Relaxed structures from a DFT study of Ge on In's site next to interstitial F in In2O3 (Ia-3); on the In site with 6 O at a mean 2.18 Å

They can include metastable forms, forms that only their symmetry keeps from distorting, and reference structures, such as a clean host or a free molecule. Many lattices were held, and may come from another functional. Learned potentials proposed many of the starting structures, and made any amorphous part.

A supercell with the defect (1 F, 1 Ge, 63 In and 96 O atoms, charge +1, net moment 1 μB), relaxed in HSE06:
161
Lattice="0 -10.157 -10.157 0 -10.157 10.157 -10.157 0 10.157" pbc="T T T"
In -2.218 -10.132 -7.624
O -1.016 -11.568 -6.455
O -1.404 -8.82 -6.048
In -2.52 -12.379 -5.115
O -1.305 -14.033 -4.224
O -3.644 -8.831 -4.11
O -4.084 -11.602 -3.743
O -1.332 -11.208 -3.682
O -0.963 -6.504 -3.736
In -2.189 -15.21 -2.538
In -2.873 -10.182 -2.546
In -2.194 -5.084 -2.545
In -5.085 -12.689 -2.192
In -0.001 -7.628 -2.198
O -3.733 -14.257 -1.418
O -0.962 -13.811 -1.392
O -6.42 -11.128 -1.415
O -1.34 -9.207 -1.431
O -0.973 -3.663 -1.357
O -4.099 -8.748 -1.344
O -1.41 -16.572 -1.03
O -3.662 -11.501 -0.966
O -1.417 -6.434 -0.973
In -5.093 -15.219 0.014
In -2.544 -13.033 0
In -7.638 -12.335 0
In -5.088 -10.156 0.012
In -2.543 -7.967 -0.004
In -5.083 -5.082 0
In -0.016 -5.075 0.004
In -2.559 -2.887 -0.018
O -1.456 -1.309 0.927
O -3.664 -16.564 0.959
O -1.414 -11.505 0.966
O -6.495 -8.824 0.987
O -3.647 -6.417 0.984
O -0.991 -18.866 1.327
O -8.821 -11.03 1.284
O -4.129 -3.653 1.345
O -1.35 -14.266 1.395
O -4.113 -13.809 1.357
O -6.064 -11.589 1.368
O -3.728 -9.189 1.419
O -0.964 -8.721 1.352
O -6.417 -6.051 1.424
O -1.384 -4.107 1.378
In -0.052 -2.456 2.106
In -5.075 -7.626 2.196
In -2.883 -15.237 2.536
In -2.175 -10.151 2.527
In -2.883 -5.048 2.544
In -7.292 -10.218 2.566
In -5.059 -12.677 2.894
In -10.149 -7.63 2.877
In -0.015 -7.606 2.921
In -5.093 -2.53 2.88
F -8.581 -12.363 3.465
O -1.344 -16.207 3.649
O -3.751 -0.969 3.648
O -4.106 -16.658 3.728
O -6.538 -14.278 3.708
O -0.942 -11.558 3.73
O -3.67 -11.117 3.661
O -8.802 -9.212 3.665
O -6.04 -8.723 3.743
O -4.063 -6.491 3.733
O -6.419 -4.114 3.661
O -1.285 -5.932 3.797
O -3.701 -13.893 4.115
O -1.422 -8.763 4.116
O -8.731 -6.441 4.102
O -3.663 -3.735 4.117
O -6.327 -11.468 4.179
In -2.529 -17.441 5.076
In -5.085 -15.264 5.069
In -2.535 -12.35 5.079
In -10.133 -10.202 5.053
In -5.012 -10.108 5.087
In -7.606 -7.973 5.082
In -2.548 -7.259 5.087
In -10.154 -5.089 5.072
In -5.078 -5.075 5.085
In -7.618 -2.892 5.075
In -5.077 -0.006 5.077
In -7.479 -12.951 5.159
Ge -0.047 -5.182 5.171
O -6.49 -16.596 6.042
O -1.425 -13.897 6.031
O -8.702 -11.54 6.124
O -3.627 -8.792 6.076
O -6.476 -6.42 6.056
O -8.894 -14.41 6.21
O -0.816 -6.402 6.346
O -4.097 -11.582 6.438
O -9.188 -8.768 6.42
O -6.046 -3.662 6.43
O -6.42 -19.352 6.502
O -3.733 -16.217 6.493
O -6.058 -13.846 6.463
O -1.342 -11.124 6.492
O -6.409 -9.173 6.518
O -3.682 -6.05 6.504
O -8.811 -4.122 6.495
In -10.136 -12.724 7.242
In -5.062 -17.794 7.278
In -0.001 -12.703 7.255
In -5.08 -7.612 7.297
In -7.272 -15.271 7.591
In -2.876 -10.167 7.63
In -7.953 -10.144 7.644
In -7.276 -5.074 7.627
In -10.117 -17.757 7.955
In -5.074 -12.691 7.983
O -8.81 -16.16 8.71
O -3.743 -14.272 8.731
O -6.42 -11.126 8.745
O -1.34 -9.148 8.703
O -6.049 -16.668 8.808
O -9.188 -11.6 8.82
O -4.105 -8.734 8.82
O -6.05 -6.487 8.827
O -8.814 -6.046 8.771
O -9.198 -1.419 8.774
O -8.719 -18.936 9.153
O -6.52 -13.902 9.171
O -3.665 -11.494 9.193
O -8.741 -8.806 9.198
O -6.518 -3.728 9.202
In -0.013 -10.115 10.106
In -2.546 -7.94 10.145
In -7.601 -17.44 10.166
In -10.15 -15.228 10.152
In -7.618 -12.353 10.162
In -10.155 -10.162 10.157
In -5.084 -10.148 10.166
In -7.622 -7.266 10.171
O -8.739 -13.892 11.129
O -6.507 -8.802 11.132
O -8.77 -3.716 11.187
O -9.185 -16.66 11.482
O -6.059 -11.567 11.5
O -8.814 -11.118 11.588
O -3.749 -9.166 11.577
O -9.194 -6.489 11.569
O -6.443 -6.037 11.604
In -10.149 -12.696 12.352
In -5.086 -7.614 12.354
In -7.961 -15.243 12.695
In -7.278 -10.144 12.702
In -8.008 -5.085 12.716
O -8.811 -9.133 13.82
O -9.895 -4.135 13.79
O -9.187 -13.828 13.886
O -6.065 -8.719 13.903
O -6.51 -11.496 14.264
O -8.897 -6.355 14.473
In -10.151 -10.158 15.236
In -7.634 -7.961 15.265
O -8.732 -11.504 16.185
O -9.198 -8.748 16.582
In -7.957 -10.173 17.767
